Computed properties of Cu2SnP2 (I-42d)

This crystal was derived from Cu2SiP2 (I-42d; itself a constructed crystal) by replacing Si by Sn.

The geometry is from r2SCAN (VASP, 500 eV cutoff) under symmetry constraints. Values from PBEsol (VASP) and the machine-learned potential PET-OMAD-S follow a separate relaxation.

Computing times, on virtual CPUs of a shared Intel Xeon server
Method | k-points | One run
r2SCAN (VASP) | 7×7×7 | not given
PBEsol (VASP) | 7×7×7 | not given
rSCAN (GPAW) | 7×7×7 | 3.7 min on 8 CPUs
mBEEF (VASP) | 7×7×7 | not given
SOGGA11-X (VASP) | 4×4×4 | not given
HSE06 (VASP) | 4×4×4 | not given
PET-OMAD-S | n/a | under 1 s on 1 CPU
One run is the wall time to compute the 10-atom cell from scratch, at fixed geometry with those k-points, plus any analysis of its bands, orbitals and charges, which differs between methods.

A machine-learned potential finds that this structure, once disturbed, distorts and gains at least 24 meV per atom. The formation energy's elemental references include orthorhombic P. Optical values are for the mean permittivity over polarisations, from direct transitions, broadened by 0.1 eV or more, and lack excitons, local fields and phonons. They have a k-mesh of their own (12×12×12), which can leave them a few per cent off. Free electrons have Gaussian fillings of 0.2 eV here, and an assumed damping of 0.1 eV. In tests on known metals, the reflectance of orange or red light was typically 5 points off, but up to 30 in coloured ones such as copper and gold. In tests on known crystals, the index and extinction at 193 nm were typically 0.1 off, and at times 0.6.

The crystal is tetragonal (I-42d). Its primitive cell in extended XYZ format, in Å:
10
Lattice="-3.389 3.389 3.9701 3.389 -3.389 3.9701 3.389 3.389 -3.9701" pbc="T T T"
Sn 0 0 0
Sn 0 3.389 1.985
P 1.803 -1.695 4.963
P 1.695 1.586 -0.993
P 1.586 5.084 0.993
P 1.695 1.803 2.978
Cu 2.906 1.695 0.993
Cu 1.695 3.872 -0.993
Cu 0.483 1.695 4.963
Cu 1.695 -0.483 2.978

Cu has 3 P at 2.29 to 2.33 Å; Sn has 4 P at 2.52 Å.

At 0 K, PET-OMAD-S finds it unstable, with imaginary vibration at the zone centre (down to 88i cm⁻¹). In r2SCAN it is unstable against its elements.

Property | r2SCAN | PBEsol | PET-OMAD-S
Formation energy (eV/atom) | 0.024 | 0.049 | 0.061
Volume per atom (Å³) | 18.24 | 17.88 | 17.90
Reflectance at 589 nm (%) | 47.8 | 53.0 | n/a
Refractive index at 589 nm | 4.90 | 5.14 | n/a
Extinction coefficient at 193 nm | 2.25 | 2.40 | n/a

It has no band gap in r2SCAN. SOGGA11-X typically makes a semiconductor's gap 1.6 eV too wide. The hybrid SOGGA11-X in the program VASP disagrees on the band gap, giving 1.04 eV.